Relaxed structures: TiSi on InGaP2(001)

The contact is strained to fit the semiconductor's face, in one or more orientations, and the learned potential PET-MAD chose the terminations. DFT then relaxed each cell, with the semiconductor's middle held.

A periodic cell with two interfaces (Ga20In20P47Si32Ti41), relaxed in r2SCAN:
160
Lattice="4.002 8.0041 0 -8.0041 4.002 0 -3.6413 -0.957 38.1182" pbc="T T T"
P -6.003 4.002 0
P -2.001 4.002 0
P 2.001 4.002 0
P -2.001 8.004 0
P 2.001 8.004 0
In -2.001 2.001 1.549
In -6.003 6.003 1.549
In -2.001 6.003 1.549
In 2.001 6.003 1.549
In -2.001 10.005 1.549
P -4.002 2.001 3.098
P 0 2.001 3.098
P -4.002 6.003 3.098
P 0 6.003 3.098
P -4.002 10.005 3.098
Ga -8.004 4.002 4.406
Ga -4.002 4.002 4.406
Ga 0 4.002 4.406
Ga -4.002 8.004 4.406
Ga 0 8.004 4.406
P -6.023 3.967 5.688
P -1.979 4.018 5.731
P -1.994 8.009 5.701
P 2.008 7.979 5.725
P -6.018 8.056 5.727
In -1.997 1.984 7.248
In -6.083 5.992 7.161
In -1.941 6.041 7.281
In -1.968 9.993 7.269
In 1.949 6.029 7.366
P -4.073 5.766 8.667
P -3.961 2.009 8.804
P 0.006 2.206 8.819
P -3.966 9.887 8.782
P -0.042 6.325 8.981
Ga -4.085 7.762 9.734
Ga -0.033 4.245 10.026
Ga -3.953 3.937 10.145
Ga -0.009 8.35 10.534
Ga -7.75 5.273 10.967
P -6.021 8.485 11.341
Ti -3.892 10.009 11.284
P -2.365 7.569 11.361
P -5.853 3.466 11.512
P 2.479 7.7 11.467
P -2.084 3.926 11.822
Ti -2.448 1.48 12.718
Ti 0.305 3.367 12.723
Ti -4.384 7.5 12.79
Ti -1.505 9.356 12.772
Ti -7.562 4.091 13.348
Ti -4.273 4.098 13.343
Ti -1.681 6.036 13.302
Ti 1.805 6.129 13.34
Si -6.031 5.984 14.076
Si -0.023 7.866 14.109
Si -3.836 9.566 14.052
Si -1.901 3.504 14.205
Si -1.742 0.197 14.798
Si -5.92 2.753 14.829
Si 0.084 4.788 14.765
Si -3.746 6.166 14.794
Ti -3.556 2.046 15.546
Ti -8.216 6.151 15.547
Ti -5.537 8.085 15.535
Ti -2.238 8.138 15.547
Ti -5.481 4.779 16.313
Ti -2.157 4.85 16.312
Ti 0.545 6.758 16.34
Ti -4.171 10.838 16.299
Si -1.961 0.723 17.097
Si -5.798 2.168 17.108
Si 0.225 4.176 17.084
Si -3.97 6.731 17.093
Si -3.809 3.426 17.713
Si -7.636 4.901 17.725
Si -1.633 6.912 17.726
Si -5.799 9.425 17.726
Ti -4.117 0.844 18.52
Ti -1.433 2.786 18.523
Ti -6.128 6.855 18.527
Ti -3.436 8.784 18.519
Ti -3.378 5.466 19.23
Ti -0.055 5.546 19.239
Ti -9.384 3.465 19.251
Ti -6.058 3.535 19.252
Si -3.683 2.878 20.036
Si -7.877 5.406 20.041
Si -1.865 7.41 20.037
Si -5.686 8.897 20.049
Si -1.714 4.154 20.664
Si -5.533 5.597 20.667
Si 0.475 7.618 20.696
Si -3.703 10.14 20.672
Ti -5.333 1.461 21.45
Ti -7.346 7.478 21.432
Ti -2.017 1.565 21.492
Ti -4.021 7.563 21.477
Ti -7.286 4.156 22.206
Ti -3.963 4.227 22.198
Ti -1.253 6.194 22.204
Ti -5.93 10.288 22.215
Si -1.588 3.632 22.98
Si -5.809 6.119 22.965
Si -3.577 9.582 23.005
Si 0.245 8.139 23.056
Si -5.591 2.78 23.539
Si 0.422 4.839 23.534
Si -3.388 6.275 23.556
Si -9.46 4.357 23.723
Ti -5.215 8.148 24.322
Ti -3.204 2.265 24.483
Ti -7.962 6.327 24.458
Ti -1.94 8.22 24.517
Ti -5.09 4.781 24.974
Ti -7.743 3.075 25.141
Ti 0.924 6.77 25.14
Ti -1.698 5.011 25.172
P -3.738 6.717 25.746
P -7.267 8.328 25.726
P -5.377 2.333 25.834
P -7.052 5.083 26.278
P -1.938 2.756 26.431
P -0.958 7.023 26.613
P -5.388 10.688 26.886
In -5.615 0.987 28.186
In -9.577 4.893 28.226
In -1.624 4.899 28.151
In -5.714 5.801 28.346
In -5.648 8.616 28.349
P -3.657 5.043 29.681
P -3.617 1.05 29.755
P -7.696 9.025 29.811
P -3.582 9.042 29.795
P -7.647 5.071 29.869
Ga -3.66 3.062 31.047
Ga -7.613 3.046 31.1
Ga -3.576 7.022 31.08
Ga 0.342 7.044 31.075
Ga -7.699 7.058 31.16
P -9.645 3.037 32.383
P -5.625 3.047 32.406
P -1.697 3.051 32.423
P -5.623 7.049 32.385
P -1.621 7.043 32.422
In -5.642 1.044 33.954
In -9.644 5.046 33.954
In -5.642 5.046 33.954
In -1.64 5.046 33.954
In -5.642 9.048 33.954
P -3.641 1.044 35.503
P -7.643 5.046 35.503
P -3.641 5.046 35.503
P -7.643 9.048 35.503
P -3.641 9.048 35.503
Ga -7.643 3.045 36.81
Ga -3.641 3.045 36.81
Ga -7.643 7.047 36.81
Ga -3.641 7.047 36.81
Ga 0.361 7.047 36.81
